Relaxed structures from a DFT study of B on Zr's site in HfZrO4 (P21)

They can include metastable forms and reference structures, such as a clean host or a free molecule. Learned potentials proposed many of the starting structures, and made any amorphous part.

A periodic cell (BHf16O64Zr15, charge +1), relaxed in r2SCAN:
96
Lattice="-0.0046 0 10.5321 10.0993 0 5.2652 -0.0023 10.1551 5.266" pbc="T T T"
O 0.066 1.427 1.293
O 2.002 0.415 2.088
B 1.105 1.559 2.422
O 2.897 3.161 3.171
O 0.35 1.343 3.684
O 5.286 1.284 3.881
O 0.165 6.427 3.854
O 0.014 3.976 4.217
O 2.819 5.829 4.53
O 2.906 0.717 4.597
O 7.968 0.757 4.634
Hf 3.853 2.512 5.119
Hf 1.185 0.048 5.422
Hf 6.247 0.023 5.425
Hf 1.124 5.141 5.429
O 7.173 3.275 5.902
O 2.169 8.334 5.921
O 2.2 3.318 5.968
O 4.853 1.293 6.473
O 4.837 6.357 6.454
O 4.806 3.828 6.66
O 2.173 0.747 7.211
O 7.222 0.756 7.175
O 2.116 5.826 7.211
O 7.179 5.762 7.178
Zr 1.174 2.606 7.724
Zr 6.243 2.611 7.668
Zr 1.168 7.714 7.699
Zr 6.247 7.581 7.76
Zr 3.861 0.007 8.062
Zr 8.891 0.052 8.059
Zr 8.968 5.046 8.052
Zr 3.804 5.11 8.078
Zr 3.911 10.129 8.11
O 7.944 3.23 8.571
O 2.904 8.274 8.608
O 7.91 8.421 8.604
O 2.85 3.264 8.791
O 0.183 1.338 9.138
O 0.14 6.441 9.138
O 5.162 6.364 9.129
O 5.273 1.303 9.153
O 5.301 3.836 9.267
O 0.246 3.872 9.3
O 0.182 8.96 9.321
O 5.218 8.899 9.358
O 7.971 0.736 9.848
O 7.821 5.925 9.788
O 2.867 0.792 9.913
O 2.801 5.787 9.871
Hf 4.063 2.498 10.285
Hf 8.893 7.665 10.335
Hf 8.905 2.619 10.363
Hf 3.828 7.617 10.374
Hf 6.258 0.001 10.738
Hf 6.205 5.138 10.668
Hf 0.974 5.272 10.676
O 7.215 3.332 11.223
O 2.166 8.39 11.225
O 7.214 8.369 11.235
O 9.951 1.355 11.67
O 4.822 6.371 11.738
O 9.858 6.416 11.736
O 4.844 1.261 11.772
O 4.754 3.818 11.841
O 9.863 8.969 11.882
O 9.894 3.86 11.993
O 4.852 8.916 11.956
O 2.087 5.79 12.407
O 7.164 5.798 12.445
O 7.222 0.803 12.456
O 1.846 2.832 12.709
Zr 6.192 2.604 13.004
Zr 1.143 7.694 13.003
Zr 6.212 7.651 13.005
Zr 8.909 0.083 13.334
Zr 3.802 5.147 13.288
Zr 8.881 5.144 13.32
O 7.907 3.31 13.907
O 2.884 8.361 13.87
O 7.916 8.393 13.866
O 5.195 6.376 14.379
O 5.103 3.832 14.556
O 0.185 8.942 14.567
O 5.236 8.922 14.624
O 7.858 5.902 15.091
Hf 8.964 2.636 15.639
Hf 3.876 7.619 15.629
Hf 8.889 7.721 15.618
Hf 1.176 10.145 15.917
Hf 6.193 5.098 15.951
O 7.237 8.401 16.526
O 9.736 4.024 16.97
O 9.85 6.522 17.015
O 4.877 8.884 17.226
O 9.908 8.998 17.197

A periodic cell (BHf16O64Zr15, atomic moments summing to 0.9 μB), relaxed in r2SCAN:
96
Lattice="-0.0046 0 10.5321 10.0993 0 5.2652 -0.0023 10.1551 5.266" pbc="T T T"
O 2.219 1.029 1.93
O 2.842 3.059 3.145
O 5.232 1.231 3.845
O 0.176 6.377 3.866
O 0.112 1.211 3.956
O 0.029 3.903 4.188
O 2.831 5.779 4.545
O 2.863 0.658 4.57
O 7.906 0.718 4.591
Hf 3.826 2.467 5.08
Hf 1.132 0.015 5.416
Hf 1.132 5.065 5.422
O 7.157 3.218 5.917
O 2.18 3.256 5.921
O 2.249 8.486 6.033
O 4.812 1.243 6.44
O 9.757 1.23 6.435
O 4.843 6.322 6.457
O 4.816 3.78 6.666
O 2.139 0.7 7.184
O 7.164 0.671 7.208
O 7.188 5.723 7.189
O 2.155 5.813 7.176
Zr 1.163 2.541 7.736
Zr 6.225 2.522 7.703
Zr 1.154 7.614 7.75
Zr 6.263 7.556 7.756
Zr 8.92 0.044 8.128
Zr 8.949 4.998 8.087
Zr 3.844 5.076 8.055
Zr 3.887 10.107 8.087
O 2.87 3.248 8.646
O 7.908 3.206 8.589
O 2.867 8.318 8.622
O 7.945 8.332 8.607
O 5.186 1.247 9.101
O 0.165 6.319 9.144
O 5.186 6.326 9.127
O 0.167 1.284 9.153
O 0.226 3.796 9.314
O 5.262 3.795 9.303
O 0.192 8.844 9.339
O 5.223 8.86 9.361
O 2.822 0.738 9.818
O 2.815 5.771 9.846
O 7.852 5.865 9.812
O 7.828 0.734 9.85
Hf 3.947 2.502 10.278
Hf 8.94 2.52 10.34
Hf 3.841 7.585 10.374
Hf 8.914 7.621 10.352
Hf 1.149 0.043 10.7
Hf 1.123 5.044 10.743
Hf 6.225 5.069 10.696
Hf 6.208 10.127 10.729
O 7.244 3.288 11.239
O 7.246 8.345 11.247
O 2.191 8.34 11.25
O 2.219 3.142 11.375
O 4.853 1.243 11.711
O 4.832 6.327 11.74
O 9.885 6.365 11.734
O 9.876 1.275 11.779
O 4.843 3.789 11.904
O 9.927 3.809 11.989
O 4.862 8.857 11.961
O 9.937 8.922 11.955
O 7.195 0.702 12.487
O 2.139 5.763 12.451
O 7.19 5.779 12.455
B 2.323 2.422 12.582
Zr 6.218 2.535 12.98
Zr 1.162 7.617 12.997
Zr 6.237 7.609 13.021
Zr 8.916 0.012 13.329
Zr 3.855 5.093 13.297
Zr 8.901 5.077 13.328
Zr 3.827 10.121 13.318
O 7.908 3.26 13.877
O 2.868 8.293 13.899
O 7.929 8.316 13.895
O 5.208 6.326 14.387
O 5.132 3.782 14.575
O 0.201 8.919 14.617
O 5.21 8.863 14.634
O 7.867 5.799 15.1
Hf 8.906 2.591 15.622
Hf 8.907 7.591 15.63
Hf 3.851 7.593 15.65
Hf 6.184 5.038 15.967
Hf 6.217 10.107 15.991
O 7.245 8.327 16.517
O 9.904 6.341 17.005
O 9.754 3.847 17.057
O 9.902 8.884 17.201
O 4.885 8.841 17.252

A periodic cell (BHf32O128Zr31, charge -1), relaxed in r2SCAN:
192
Lattice="10.1016 -10.1551 -0.0009 -10.1016 -10.1551 0.0009 -10.097 0 -10.5312" pbc="T T T"
Hf -13.956 -15.238 -10.351
Hf -13.94 -10.165 -10.355
Hf -19.062 -10.073 -10.352
Hf -8.922 -10.132 -10.36
Hf -3.862 -10.141 -10.356
Hf -13.96 -5.054 -10.366
Hf -8.916 -5.061 -10.358
Hf -8.983 -15.234 -10.319
O -2.899 -6.92 -9.865
O -2.839 -11.952 -9.838
O -12.92 -11.949 -9.827
O -7.885 -11.925 -9.833
O -12.938 -6.855 -9.83
O -7.892 -6.86 -9.828
O -7.819 -1.635 -9.754
O -7.841 -17.136 -9.691
O -0.277 -8.95 -9.388
O -15.307 -8.884 -9.358
O -10.424 -16.384 -9.303
O -5.242 -13.956 -9.327
O -10.254 -13.891 -9.333
O -10.286 -8.854 -9.325
O -5.261 -8.884 -9.343
O -10.28 -3.785 -9.331
O -5.23 -3.799 -9.336
O -5.219 -16.492 -9.16
O -15.272 -11.428 -9.097
O -10.272 -11.382 -9.133
O -5.221 -11.424 -9.119
O -0.133 -11.414 -9.109
O -10.275 -6.324 -9.113
O -5.242 -6.339 -9.126
O -7.827 -19.253 -8.597
O -12.97 -14.545 -8.61
O -7.934 -14.514 -8.621
O -2.887 -14.513 -8.612
O -2.905 -9.459 -8.604
O -12.968 -9.421 -8.614
O -7.943 -9.435 -8.606
O -7.924 -4.335 -8.617
B -7.738 -17.859 -8.485
Zr -8.922 -12.659 -8.067
Zr -3.834 -12.658 -8.055
Zr -13.962 -7.602 -8.078
Zr -8.91 -7.591 -8.059
Zr -3.856 -7.622 -8.073
Zr -13.918 -12.723 -8.048
Zr -8.914 -2.518 -8.049
Zr -6.225 -15.194 -7.773
Zr -11.209 -15.301 -7.74
Zr -16.297 -10.179 -7.722
Zr -11.268 -10.12 -7.73
Zr -6.232 -10.147 -7.74
Zr -1.107 -10.05 -7.724
Zr -11.285 -5.054 -7.727
Zr -6.221 -5.061 -7.734
O -7.225 -17.221 -7.387
O -7.199 -11.993 -7.188
O -2.136 -11.97 -7.194
O -12.247 -11.943 -7.187
O -12.275 -6.886 -7.181
O -7.212 -6.888 -7.18
O -2.17 -6.924 -7.205
O -7.198 -1.804 -7.181
O -4.861 -13.962 -6.684
O -9.9 -13.917 -6.676
O -14.955 -8.899 -6.697
O -9.916 -8.859 -6.663
O -4.896 -8.879 -6.678
O -9.922 -3.804 -6.669
O -4.882 -3.799 -6.672
O -4.934 -16.509 -6.478
O -14.944 -11.422 -6.452
O -9.896 -11.392 -6.466
O -4.857 -11.423 -6.457
O 0.227 -11.434 -6.478
O 0.149 -8.921 -6.536
O -9.908 -6.33 -6.463
O -4.854 -6.335 -6.461
O 0.048 -6.222 -6.336
O -7.239 -14.532 -5.992
O -2.21 -14.483 -5.967
O 2.896 -9.477 -5.956
O -12.297 -9.393 -5.966
O -7.261 -9.404 -5.969
O -2.253 -9.394 -5.984
O -7.26 -4.316 -5.97
O -2.232 -4.27 -5.983
Hf -1.175 -12.672 -5.451
Hf -1.124 -7.619 -5.46
Hf -6.257 -17.823 -5.447
Hf -11.271 -12.687 -5.448
Hf -6.224 -12.703 -5.442
Hf -11.272 -7.599 -5.432
Hf -6.218 -7.605 -5.437
Hf -6.227 -2.524 -5.423
Hf -8.95 -15.221 -5.107
Hf -3.892 -15.243 -5.104
Hf -3.875 -10.15 -5.104
Hf -13.964 -10.146 -5.094
Hf -8.926 -10.141 -5.089
Hf 1.139 -10.102 -5.12
Hf -8.929 -5.06 -5.096
Hf -3.859 -5.063 -5.104
O -2.859 -17.025 -4.578
O -7.892 -11.951 -4.569
O -2.853 -11.953 -4.571
O 2.202 -11.957 -4.558
O -7.895 -6.86 -4.557
O 2.201 -6.881 -4.621
O -2.83 -6.846 -4.564
O -2.837 -1.776 -4.557
O -5.24 -13.96 -4.079
O -0.195 -13.943 -4.068
O -10.293 -8.863 -4.064
O -5.244 -8.876 -4.074
O 4.86 -8.865 -4.088
O -5.239 -3.789 -4.064
O -0.202 -3.788 -4.065
O -0.214 -8.854 -3.997
O -5.231 -16.494 -3.853
O -0.187 -16.485 -3.877
O -10.27 -11.405 -3.852
O -5.237 -11.43 -3.85
O -0.187 -11.396 -3.882
O 4.878 -11.407 -3.855
O -5.238 -6.336 -3.865
O -0.139 -6.326 -3.795
O -2.891 -19.584 -3.354
O -2.894 -14.528 -3.353
O 2.168 -9.42 -3.358
O -7.932 -14.503 -3.341
O 2.157 -14.518 -3.343
O -7.936 -9.44 -3.343
O -2.897 -9.448 -3.342
O -2.892 -4.361 -3.334
Zr -3.856 -17.745 -2.788
Zr -8.912 -12.673 -2.797
Zr -3.858 -12.685 -2.801
Zr 1.181 -12.668 -2.817
Zr -8.918 -7.588 -2.804
Zr -3.833 -7.587 -2.84
Zr 1.189 -7.594 -2.783
Zr -3.856 -2.518 -2.794
Zr -6.227 -15.204 -2.468
Zr -1.18 -15.216 -2.464
Zr -11.291 -10.126 -2.455
Zr -6.236 -10.148 -2.471
Zr -1.174 -10.121 -2.469
Zr 3.861 -10.14 -2.472
Zr -6.236 -5.051 -2.463
Zr -1.172 -5.053 -2.466
O -2.141 -17.04 -1.926
O -7.213 -11.973 -1.901
O -2.156 -11.971 -1.928
O 2.895 -11.989 -1.922
O -7.196 -6.897 -1.893
O -2.141 -6.902 -1.919
O 2.893 -6.876 -1.921
O -2.138 -1.83 -1.925
O 0.188 -13.955 -1.394
O -4.869 -13.944 -1.405
O -9.917 -8.862 -1.41
O -4.851 -8.875 -1.42
O 0.195 -8.862 -1.382
O 5.218 -8.869 -1.422
O -4.867 -3.795 -1.399
O 0.189 -3.78 -1.4
O -4.857 -16.482 -1.201
O 0.265 -16.499 -1.245
O -9.891 -11.383 -1.171
O -4.857 -11.409 -1.181
O 0.205 -11.402 -1.211
O 5.245 -11.414 -1.194
O -4.806 -6.329 -1.234
O 0.199 -6.323 -1.172
O -2.2 -14.471 -0.707
O 2.854 -14.52 -0.686
O -7.248 -9.382 -0.713
O -2.187 -9.4 -0.698
O 2.843 -9.395 -0.71
O 7.872 -9.417 -0.737
O -2.189 -4.319 -0.693
O 2.843 -4.293 -0.689
Hf -6.133 -7.63 -0.256
Hf -1.157 -12.677 -0.181
Hf 3.871 -12.693 -0.167
Hf -1.164 -7.594 -0.164
Hf 3.886 -7.601 -0.172
Hf -1.158 -2.511 -0.161
Hf -1.135 -17.745 -0.125
Hf -6.22 -12.667 -0.148

A periodic cell (BHf32O128Zr31, charge +1), relaxed in r2SCAN:
192
Lattice="10.1016 -10.1551 -0.0009 -10.1016 -10.1551 0.0009 -10.097 0 -10.5312" pbc="T T T"
Hf -13.977 -15.237 -10.374
Hf -13.945 -10.165 -10.361
Hf -19.062 -10.074 -10.367
Hf -3.89 -10.139 -10.376
Hf -13.958 -5.066 -10.369
Hf -8.928 -5.067 -10.372
Hf -8.988 -15.261 -10.309
Hf -8.915 -10.156 -10.35
O -7.897 -11.956 -9.811
O -12.926 -11.944 -9.825
O -2.824 -11.926 -9.83
O -12.939 -6.87 -9.847
O -7.903 -6.856 -9.833
O -2.905 -6.913 -9.848
O -7.819 -1.63 -9.767
O -7.853 -17.156 -9.68
O -0.303 -8.972 -9.379
O -15.311 -8.887 -9.354
O -10.436 -16.416 -9.303
O -5.234 -13.96 -9.326
O -10.268 -13.919 -9.325
O -10.285 -8.871 -9.347
O -5.276 -8.873 -9.335
O -10.281 -3.787 -9.337
O -5.235 -3.796 -9.342
O -5.213 -16.496 -9.165
O -15.286 -11.422 -9.106
O -10.266 -11.412 -9.115
O -5.227 -11.426 -9.128
O -0.142 -11.431 -9.133
O -10.286 -6.324 -9.129
O -5.261 -6.327 -9.138
O -7.849 -19.267 -8.58
O -12.984 -14.539 -8.625
O -7.929 -14.54 -8.621
O -2.878 -14.512 -8.624
O -2.964 -9.463 -8.6
O -12.959 -9.428 -8.621
O -7.943 -9.441 -8.603
O -7.931 -4.309 -8.631
B -7.744 -17.871 -8.47
Zr -13.937 -12.705 -8.064
Zr -8.92 -12.713 -8.052
Zr -3.847 -12.668 -8.068
Zr -13.945 -7.602 -8.08
Zr -8.923 -7.598 -8.074
Zr -3.901 -7.586 -8.076
Zr -8.892 -2.495 -8.082
Zr -1.22 -10.1 -7.859
Zr -11.293 -15.328 -7.799
Zr -6.21 -15.205 -7.779
Zr -16.29 -10.164 -7.732
Zr -11.27 -10.151 -7.734
Zr -6.233 -10.148 -7.737
Zr -6.245 -5.06 -7.739
Zr -11.273 -5.022 -7.728
O -7.184 -17.23 -7.391
O -12.246 -11.983 -7.188
O -7.194 -12.005 -7.191
O -2.116 -11.964 -7.222
O -12.269 -6.861 -7.185
O -7.223 -6.896 -7.188
O -2.211 -6.906 -7.16
O -7.215 -1.783 -7.161
O -9.913 -14.101 -6.668
O -4.855 -13.961 -6.688
O -14.952 -8.897 -6.694
O -9.914 -8.88 -6.672
O -4.855 -8.881 -6.661
O 0.315 -7.96 -6.687
O -4.884 -3.795 -6.676
O -9.908 -3.688 -6.659
O -4.91 -16.504 -6.484
O -9.89 -11.471 -6.457
O -14.941 -11.421 -6.466
O -4.833 -11.421 -6.467
O 0.205 -11.129 -6.498
O 0.194 -6.49 -6.484
O -9.906 -6.296 -6.477
O -4.885 -6.328 -6.468
O -7.231 -14.537 -5.992
O -2.194 -14.435 -5.972
O 2.885 -9.456 -5.957
O -12.296 -9.397 -5.976
O -7.25 -9.418 -5.967
O -2.106 -9.418 -6.009
O -7.264 -4.308 -5.972
O -2.225 -4.335 -5.976
Hf -1.147 -12.614 -5.45
Hf -6.224 -17.808 -5.45
Hf -11.286 -12.739 -5.443
Hf -6.209 -12.696 -5.45
Hf -11.266 -7.599 -5.444
Hf -6.234 -7.611 -5.432
Hf -6.197 -2.534 -5.436
Hf -1.265 -7.643 -5.341
Hf -8.888 -15.249 -5.075
Hf -3.869 -15.231 -5.117
Hf -13.954 -10.151 -5.098
Hf -8.928 -10.163 -5.095
Hf -3.858 -10.14 -5.111
Hf -8.932 -5.052 -5.09
Hf -3.9 -5.054 -5.106
Hf 1.296 -10.204 -4.993
O -2.848 -17.023 -4.581
O -7.877 -11.958 -4.563
O -2.818 -11.919 -4.569
O -7.907 -6.861 -4.563
O 2.217 -6.879 -4.611
O -2.917 -6.834 -4.558
O -2.836 -1.799 -4.569
O 2.223 -11.967 -4.529
O -5.237 -13.956 -4.083
O -0.203 -13.94 -4.071
O -10.294 -8.873 -4.072
O -5.232 -8.88 -4.072
O -0.147 -8.914 -4.101
O 4.864 -8.872 -4.09
O -5.253 -3.792 -4.062
O -0.184 -3.812 -4.065
O -5.225 -16.494 -3.868
O -0.193 -16.489 -3.884
O -10.271 -11.421 -3.855
O -5.198 -11.411 -3.873
O 4.885 -11.416 -3.86
O -0.183 -6.354 -3.864
O -5.273 -6.336 -3.86
O -0.146 -11.435 -3.846
O -2.891 -19.593 -3.357
O -7.936 -14.53 -3.369
O -2.898 -14.526 -3.357
O -7.939 -9.446 -3.353
O -2.836 -9.384 -3.406
O 2.143 -14.534 -3.334
O 2.206 -9.42 -3.303
O -2.896 -4.362 -3.347
Zr -3.855 -17.75 -2.804
Zr -8.918 -12.676 -2.803
Zr -3.857 -12.691 -2.802
Zr 1.176 -12.718 -2.754
Zr -8.925 -7.594 -2.812
Zr -3.877 -7.581 -2.812
Zr 1.184 -7.6 -2.796
Zr -3.857 -2.532 -2.793
Zr -6.218 -15.219 -2.473
Zr -1.189 -15.226 -2.472
Zr -6.244 -10.16 -2.482
Zr -11.29 -10.135 -2.462
Zr -1.174 -10.147 -2.475
Zr -6.248 -5.057 -2.452
Zr -1.184 -5.055 -2.471
Zr 3.901 -10.156 -2.446
O -2.154 -17.044 -1.922
O -7.206 -11.985 -1.919
O -2.157 -11.97 -1.928
O 2.893 -11.996 -1.909
O -7.207 -6.906 -1.885
O -2.149 -6.903 -1.941
O 2.879 -6.887 -1.931
O -2.142 -1.834 -1.931
O -4.872 -13.952 -1.413
O 0.173 -13.975 -1.38
O -9.922 -8.87 -1.408
O -4.859 -8.887 -1.424
O 0.187 -8.879 -1.425
O 5.227 -8.873 -1.413
O -4.873 -3.805 -1.396
O 0.185 -3.791 -1.411
O -4.869 -16.491 -1.211
O 0.254 -16.508 -1.248
O -9.887 -11.393 -1.18
O -4.854 -11.418 -1.19
O 0.198 -11.423 -1.19
O 5.246 -11.426 -1.193
O -4.819 -6.338 -1.231
O 0.197 -6.333 -1.206
O -2.213 -14.474 -0.711
O 2.838 -14.526 -0.681
O -7.25 -9.393 -0.714
O -2.196 -9.407 -0.723
O 2.853 -9.414 -0.692
O 7.866 -9.423 -0.73
O -2.194 -4.321 -0.709
O 2.835 -4.298 -0.709
Hf -6.222 -12.674 -0.164
Hf -1.166 -12.689 -0.166
Hf 3.861 -12.708 -0.161
Hf -6.146 -7.64 -0.249
Hf -1.167 -7.607 -0.182
Hf 3.865 -7.607 -0.174
Hf -1.165 -2.521 -0.177
Hf -1.15 -17.751 -0.144

A periodic cell (BHf32O128Zr31, charge +3), relaxed in r2SCAN:
192
Lattice="10.1016 -10.1551 -0.0009 -10.1016 -10.1551 0.0009 -10.097 0 -10.5312" pbc="T T T"
Hf -13.971 -15.239 -10.356
Hf -8.929 -10.152 -10.371
Hf -3.896 -10.136 -10.368
Hf -13.971 -5.074 -10.364
Hf -8.941 -5.045 -10.352
Hf -8.946 -15.245 -10.331
Hf -13.951 -10.161 -10.347
O -7.947 -17.146 -9.792
O -12.933 -11.941 -9.838
O -7.897 -11.937 -9.827
O -2.856 -11.927 -9.826
O -12.999 -6.89 -9.825
O -2.879 -6.864 -9.848
O -7.901 -6.822 -9.825
O -7.83 -1.604 -9.772
O -10.14 -18.969 -9.451
O -10.3 -8.878 -9.371
O -10.305 -14.03 -9.333
O -5.245 -13.935 -9.316
O -15.417 -8.926 -9.278
O -5.27 -8.873 -9.339
O -10.296 -3.756 -9.305
O -5.227 -3.819 -9.348
O -0.213 -11.381 -9.236
O -5.316 -16.508 -9.116
O -15.305 -11.471 -9.136
O -10.285 -11.442 -9.136
O -5.224 -11.405 -9.128
O -10.317 -6.319 -9.107
O -5.259 -6.331 -9.117
O -10.314 -16.704 -8.98
O -17.991 -10.56 -8.897
O -2.87 -9.376 -8.663
O -7.951 -14.558 -8.604
O -12.98 -14.525 -8.627
O -2.906 -14.511 -8.614
O -13.015 -9.414 -8.608
O -7.952 -9.43 -8.623
O -7.946 -4.26 -8.619
O -8.201 -17.731 -8.452
B -9.684 -17.948 -8.422
Zr -13.91 -12.748 -8.059
Zr -8.911 -12.671 -8.059
Zr -3.833 -12.645 -8.063
Zr -14.005 -7.608 -8.061
Zr -8.931 -7.586 -8.077
Zr -3.913 -7.57 -8.052
Zr -8.96 -2.454 -8.014
Zr -6.187 -15.078 -7.783
Zr -11.273 -10.128 -7.752
Zr -1.201 -10.106 -7.821
Zr -11.265 -15.237 -7.675
Zr -16.202 -10.256 -7.651
Zr -6.243 -10.133 -7.745
Zr -11.298 -5.019 -7.717
Zr -6.277 -5.048 -7.73
O -7.189 -11.994 -7.202
O -2.115 -11.966 -7.201
O -12.257 -11.931 -7.188
O -0.006 -8.452 -7.187
O -7.252 -6.882 -7.174
O -12.379 -6.814 -7.148
O -2.291 -6.804 -7.146
O -7.163 -1.928 -7.124
O -4.831 -13.954 -6.675
O -9.919 -13.881 -6.671
O -4.865 -8.876 -6.676
O -9.943 -8.831 -6.697
O -4.89 -3.809 -6.673
O -14.944 -8.887 -6.6
O -9.915 -3.71 -6.648
O -5.209 -16.53 -6.497
O -14.935 -11.423 -6.46
O -9.886 -11.367 -6.492
O -4.839 -11.414 -6.468
O 0.219 -11.252 -6.503
O -9.955 -6.289 -6.456
O -4.911 -6.333 -6.444
O -0.016 -6.144 -6.279
O 2.765 -9.337 -6.173
O -7.258 -14.476 -6.024
O -2.212 -14.438 -5.953
O -12.29 -9.391 -5.98
O -7.257 -9.397 -5.982
O -2.158 -9.42 -6.019
O -2.252 -4.229 -5.989
O -7.262 -4.363 -5.928
Hf -11.258 -12.659 -5.451
Hf -1.181 -7.583 -5.487
Hf -6.22 -12.68 -5.438
Hf -1.162 -12.635 -5.433
Hf -11.294 -7.59 -5.442
Hf -6.239 -7.605 -5.428
Hf -6.201 -2.593 -5.405
Hf -6.217 -17.878 -5.297
Hf -8.94 -15.189 -5.108
Hf -3.889 -15.246 -5.112
Hf -13.924 -10.159 -5.078
Hf 1.281 -10.204 -5.051
Hf -8.927 -10.123 -5.112
Hf -3.856 -10.125 -5.124
Hf -8.944 -5.063 -5.076
Hf -3.863 -5.088 -5.107
O 2.206 -6.841 -4.708
O -2.91 -17.037 -4.594
O -7.874 -11.924 -4.552
O -2.826 -11.914 -4.565
O -2.841 -6.855 -4.555
O 2.234 -11.94 -4.527
O -7.914 -6.86 -4.536
O -2.817 -1.756 -4.538
O -0.096 -8.878 -4.234
O -5.247 -13.968 -4.089
O -0.209 -13.934 -4.053
O -10.299 -8.862 -4.107
O -5.237 -8.886 -4.074
O -5.232 -3.837 -4.051
O -0.206 -3.784 -4.064
O 4.871 -8.913 -4.029
O -10.261 -11.407 -3.893
O -5.219 -11.422 -3.87
O -0.143 -11.409 -3.864
O 4.884 -11.439 -3.859
O -5.252 -16.515 -3.846
O -0.208 -16.487 -3.845
O -5.256 -6.36 -3.835
O -0.153 -6.344 -3.78
O -2.898 -19.558 -3.35
O -2.918 -14.54 -3.378
O -2.862 -9.414 -3.378
O 2.277 -9.366 -3.429
O -7.935 -14.5 -3.348
O 2.147 -14.523 -3.319
O -7.936 -9.413 -3.345
O -2.89 -4.375 -3.34
Zr -3.889 -17.737 -2.777
Zr -8.912 -12.692 -2.82
Zr -3.841 -12.681 -2.837
Zr 1.174 -12.702 -2.761
Zr -8.927 -7.582 -2.813
Zr -3.856 -7.594 -2.813
Zr 1.178 -7.598 -2.818
Zr -3.866 -2.559 -2.794
Zr -6.251 -15.212 -2.47
Zr -1.195 -15.194 -2.465
Zr -11.327 -10.169 -2.549
Zr -6.231 -10.15 -2.494
Zr -1.193 -10.159 -2.494
Zr -1.172 -5.067 -2.463
Zr 3.894 -10.17 -2.436
Zr -6.245 -5.077 -2.443
O -2.188 -17.03 -1.94
O -2.134 -11.998 -1.939
O 2.887 -11.979 -1.907
O -7.233 -11.946 -1.853
O -2.175 -6.891 -1.903
O 2.87 -6.871 -1.944
O -2.172 -1.83 -1.926
O -7.276 -6.86 -1.8
O -9.987 -8.873 -1.506
O 0.161 -8.878 -1.483
O 0.184 -13.967 -1.381
O -4.866 -13.94 -1.417
O -4.881 -8.883 -1.387
O 5.232 -8.877 -1.393
O -4.897 -3.809 -1.384
O 0.177 -3.794 -1.391
O -9.922 -11.436 -1.273
O -4.886 -16.483 -1.193
O -4.811 -11.413 -1.229
O 0.195 -11.42 -1.199
O 5.244 -11.422 -1.193
O -4.854 -6.347 -1.199
O 0.186 -6.339 -1.161
O 0.144 -16.495 -1.146
O -2.221 -14.475 -0.722
O 2.816 -14.493 -0.658
O -7.284 -9.376 -0.716
O -2.208 -9.422 -0.716
O 2.821 -9.388 -0.731
O 7.907 -9.421 -0.716
O -2.219 -4.327 -0.686
O 2.832 -4.26 -0.694
Hf -1.264 -17.762 -0.225
Hf -6.082 -12.715 -0.221
Hf -1.168 -12.699 -0.167
Hf 3.864 -12.68 -0.164
Hf -6.158 -7.651 -0.193
Hf -1.196 -7.602 -0.179
Hf 3.851 -7.596 -0.164
Hf -1.199 -2.53 -0.175
Hf -9.033 -10.096 -0.084
